Relaxed surfaces of TiO2 (I41/amd)

Miller indices refer to the conventional cell with roughly a = 3.8 Å, c = 9.6 Å. A slab's termination, or an adsorbate's site, needn't be the most stable one. Unless it was free, the lattice is the bulk crystal's, which may come from another functional.

A (101) slab with H2O added as an adsorbate (2 H, 37 O and 18 Ti atoms), relaxed in r2SCAN+U with the first 18 atoms held:
57
Lattice="-5.6758 5.1644 0 -5.6758 -5.1644 0 0 0 24.0785" pbc="T T F"
O -7.57 -2.963 6.105
O -3.786 -2.963 6.106
O -5.678 2.2 6.107
O -9.462 -0.835 6.764
O -5.678 -0.835 6.763
O -1.894 -0.835 6.762
Ti -7.57 -1.349 6.966
Ti -3.786 -1.349 6.966
Ti -5.678 3.815 6.967
O -5.678 -4.561 7.5
O -7.57 0.604 7.502
O -3.786 0.604 7.501
Ti -9.462 1.022 7.533
Ti -5.678 1.022 7.534
Ti -1.894 1.022 7.531
O -7.571 -2.332 8.485
O -3.789 -2.33 8.486
O -5.681 2.833 8.487
O -9.465 0.605 9.576
O -5.676 0.594 9.611
O -1.891 0.602 9.572
Ti -7.563 -2.795 10.444
Ti -3.79 -2.767 10.419
Ti -5.686 2.311 10.441
O -7.574 2.783 10.507
O -3.789 2.776 10.519
O -5.676 -2.395 10.556
O -7.577 -0.913 11.073
O -3.784 -0.91 11.09
Ti -9.473 -0.515 11.1
Ti -1.879 -0.494 11.121
O -5.674 4.264 11.059
Ti -5.685 -0.52 11.286
O -9.438 1.286 11.985
O -5.702 1.291 12.024
O -1.913 1.276 11.987
O -9.46 -0.908 13.12
O -1.845 -0.929 13.093
O -5.713 -0.929 13.188
Ti -9.485 1.011 13.889
O -5.682 -3.817 14.009
Ti -1.873 0.911 14.007
O -3.804 1.335 14.016
Ti -5.714 0.788 14.053
O -7.582 1.293 14.092
Ti -3.823 3.181 14.563
Ti -7.537 3.271 14.619
O -3.748 -2.393 14.741
O -7.643 -2.425 14.862
O -5.673 2.745 14.868
Ti -5.679 -1.998 15.061
O -1.869 -0.257 15.458
O -9.569 -0.222 15.533
O -5.673 -0.235 15.571
H -10.221 0.11 16.167
O -5.578 -2.914 16.682
H -6.407 -3.155 17.105

A (101) slab with H2O added as an adsorbate (2 H, 37 O and 18 Ti atoms), relaxed in r2SCAN+U with the first 18 atoms held:
57
Lattice="-5.6758 5.1644 0 -5.6758 -5.1644 0 0 0 24.0785" pbc="T T F"
O -7.57 -2.963 6.105
O -3.786 -2.963 6.106
O -5.678 2.2 6.107
O -9.462 -0.835 6.764
O -5.678 -0.835 6.763
O -1.894 -0.835 6.762
Ti -7.57 -1.349 6.966
Ti -3.786 -1.349 6.966
Ti -5.678 3.815 6.967
O -5.678 -4.561 7.5
O -7.57 0.604 7.502
O -3.786 0.604 7.501
Ti -9.462 1.022 7.533
Ti -5.678 1.022 7.534
Ti -1.894 1.022 7.531
O -7.571 -2.332 8.485
O -3.789 -2.33 8.486
O -5.681 2.833 8.487
O -9.467 0.603 9.571
O -5.678 0.594 9.607
O -1.891 0.602 9.571
Ti -7.57 -2.79 10.441
Ti -3.79 -2.789 10.441
Ti -5.68 2.344 10.452
O -7.57 2.784 10.512
O -3.789 2.784 10.511
O -5.68 -2.393 10.55
O -7.57 -0.907 11.071
O -3.789 -0.907 11.073
Ti -9.467 -0.494 11.116
Ti -1.892 -0.494 11.117
O -5.679 4.263 11.065
Ti -5.68 -0.499 11.206
O -9.427 1.276 11.981
O -5.679 1.279 12.019
O -1.931 1.277 11.981
O -9.459 -0.929 13.096
O -1.897 -0.929 13.096
O -5.681 -0.938 13.183
O -5.679 -3.804 13.959
Ti -9.465 0.923 13.986
Ti -1.892 0.923 13.986
Ti -5.678 0.857 14.064
O -7.563 1.326 14.079
O -3.794 1.325 14.078
Ti -7.549 3.282 14.625
Ti -3.807 3.281 14.625
O -7.601 -2.415 14.84
O -3.757 -2.415 14.837
Ti -5.679 -1.931 14.799
O -5.678 2.754 14.852
O -5.677 -0.262 15.541
O -9.532 -0.229 15.464
O -1.824 -0.229 15.464
H -4.923 -3.802 16.634
H -6.445 -3.782 16.651
O -5.676 -3.189 16.676

A (101) slab with NH3 added as an adsorbate (3 H, 1 N, 36 O and 18 Ti atoms), relaxed in r2SCAN+U with the first 18 atoms held:
58
Lattice="-5.6758 5.1644 0 -5.6758 -5.1644 0 0 0 24.0785" pbc="T T F"
O -7.57 -2.963 6.105
O -3.786 -2.963 6.106
O -5.678 2.2 6.107
O -9.462 -0.835 6.764
O -5.678 -0.835 6.763
O -1.894 -0.835 6.762
Ti -7.57 -1.349 6.966
Ti -3.786 -1.349 6.966
Ti -5.678 3.815 6.967
O -5.678 -4.561 7.5
O -7.57 0.604 7.502
O -3.786 0.604 7.501
Ti -9.462 1.022 7.533
Ti -5.678 1.022 7.534
Ti -1.894 1.022 7.531
O -7.571 -2.332 8.485
O -3.789 -2.33 8.486
O -5.681 2.833 8.487
O -9.463 0.604 9.57
O -5.678 0.594 9.601
O -1.894 0.603 9.571
Ti -7.569 -2.796 10.446
Ti -3.789 -2.793 10.444
O -5.679 -2.394 10.545
Ti -5.68 2.34 10.45
O -7.571 2.775 10.516
O -3.788 2.775 10.515
O -5.678 4.262 11.045
O -7.571 -0.909 11.066
O -3.787 -0.91 11.071
Ti -9.468 -0.498 11.108
Ti -1.889 -0.495 11.112
Ti -5.68 -0.503 11.196
O -9.447 1.267 11.988
O -5.68 1.274 12.016
O -1.914 1.269 11.99
O -9.475 -0.95 13.082
O -1.873 -0.947 13.081
O -5.684 -0.955 13.162
O -5.682 -3.856 14.03
Ti -9.463 0.885 13.995
Ti -1.898 0.881 14.01
Ti -5.679 0.823 14.059
O -7.565 1.278 14.078
O -3.795 1.285 14.074
Ti -7.549 3.24 14.594
Ti -3.81 3.243 14.598
O -7.607 -2.441 14.818
O -3.754 -2.439 14.793
Ti -5.68 -1.964 14.775
O -5.679 2.717 14.845
O -9.513 -0.285 15.462
O -5.675 -0.29 15.539
O -1.871 -0.297 15.462
H -5.168 -3.891 16.696
N -5.62 -2.983 16.804
H -6.549 -3.147 17.173
H -5.095 -2.439 17.477

A (101) slab (36 O and 18 Ti atoms), relaxed in r2SCAN+U with the first 18 atoms held:
54
Lattice="-5.6758 5.1644 0 -5.6758 -5.1644 0 0 0 24.0785" pbc="T T F"
O -7.57 -2.963 6.105
O -3.786 -2.963 6.106
O -5.678 2.2 6.107
O -9.462 -0.835 6.764
O -5.678 -0.835 6.763
O -1.894 -0.835 6.762
Ti -7.57 -1.349 6.966
Ti -3.786 -1.349 6.966
Ti -5.678 3.815 6.967
O -5.678 -4.561 7.5
O -7.57 0.604 7.502
O -3.786 0.604 7.501
Ti -9.462 1.022 7.533
Ti -5.678 1.022 7.534
Ti -1.894 1.022 7.531
O -7.571 -2.332 8.485
O -3.789 -2.33 8.486
O -5.681 2.833 8.487
O -9.463 0.6 9.578
O -5.678 0.6 9.579
O -1.895 0.6 9.577
Ti -7.571 -2.806 10.452
Ti -3.787 -2.806 10.452
O -5.679 -2.395 10.526
Ti -5.679 2.359 10.453
O -7.571 2.77 10.524
O -3.787 2.77 10.524
O -7.571 -0.908 11.054
O -3.787 -0.908 11.055
Ti -9.463 -0.496 11.127
Ti -5.679 -0.496 11.127
Ti -1.895 -0.496 11.126
O -5.679 4.256 11.055
O -9.463 1.262 12.001
O -5.68 1.262 12.001
O -1.896 1.262 12.001
O -9.462 -0.97 13.094
O -5.68 -0.97 13.094
O -1.896 -0.97 13.094
Ti -9.463 0.841 14.046
Ti -5.679 0.841 14.046
Ti -1.895 0.841 14.046
O -5.679 -3.904 14.077
O -7.571 1.261 14.078
O -3.787 1.26 14.078
Ti -5.679 -1.952 14.614
Ti -7.571 3.213 14.613
Ti -3.787 3.213 14.613
O -7.571 -2.466 14.818
O -3.788 -2.466 14.817
O -5.679 2.698 14.817
O -9.463 -0.337 15.473
O -5.679 -0.337 15.473
O -1.895 -0.337 15.473
